Relaxed structures: F-43m InSb(110) on P-4m2 Si3Ge(112) [diamond structure (110)]

3 cells of InSb(110) on 2 of Si3Ge(112), with [1-1-2] along [11-1]; the film is strained by −3.0% and −3.2% in the plane and +2.6% along its normal. The learned potential PET-MAD placed the film on the substrate, for up to three pairs of terminations. DFT then relaxed up to 6 Å on each side of the interface, with the rest of the substrate held and the rest of the film rigid, and the same atoms of each slab alone.

The strained slab of F-43m InSb(110) alone (30 In and 30 Sb atoms), relaxed in r2SCAN+rVV10:
60
Lattice="0 7.7543 0 -10.9406 0 0 0 0 35.84" pbc="T T F"
Sb -1.424 1.761 6.958
Sb -5.071 4.346 6.958
Sb -8.718 6.93 6.958
In -9.723 1.625 7.806
In -2.43 4.209 7.806
In -6.076 6.794 7.806
In -2.105 0.794 9.543
In -5.751 3.379 9.543
In -9.398 5.964 9.543
Sb -4.896 0.718 9.684
Sb -8.543 3.302 9.684
Sb -1.249 5.887 9.684
In -9.449 2.017 11.998
Sb -1.286 1.962 11.998
Sb -4.933 4.546 11.998
In -2.156 4.601 11.998
Sb -8.58 7.131 11.998
In -5.803 7.186 11.998
Sb -4.933 0.669 14.367
In -2.156 0.724 14.366
Sb -8.58 3.254 14.367
In -5.803 3.309 14.366
Sb -1.286 5.839 14.367
In -9.449 5.894 14.366
In -9.449 2.017 16.735
Sb -1.286 1.962 16.736
Sb -4.933 4.546 16.736
In -2.156 4.601 16.735
Sb -8.58 7.131 16.736
In -5.803 7.186 16.735
Sb -4.933 0.669 19.105
In -2.156 0.724 19.104
Sb -8.58 3.254 19.105
In -5.803 3.309 19.104
Sb -1.286 5.839 19.105
In -9.449 5.894 19.104
In -9.449 2.017 21.473
Sb -1.286 1.962 21.474
Sb -4.933 4.546 21.474
In -2.156 4.601 21.473
Sb -8.58 7.131 21.474
In -5.803 7.186 21.473
Sb -4.933 0.669 23.842
In -2.156 0.724 23.842
Sb -8.58 3.254 23.842
In -5.803 3.309 23.842
Sb -1.286 5.839 23.842
In -9.449 5.894 23.842
Sb -1.262 2.004 26.161
Sb -4.909 4.589 26.161
Sb -8.556 7.173 26.161
In -9.414 2.076 26.284
In -2.12 4.661 26.284
In -5.767 7.246 26.284
In -2.43 0.325 28.031
In -6.077 2.91 28.031
In -9.723 5.494 28.031
Sb -5.068 0.469 28.871
Sb -8.715 3.054 28.871
Sb -1.421 5.639 28.871
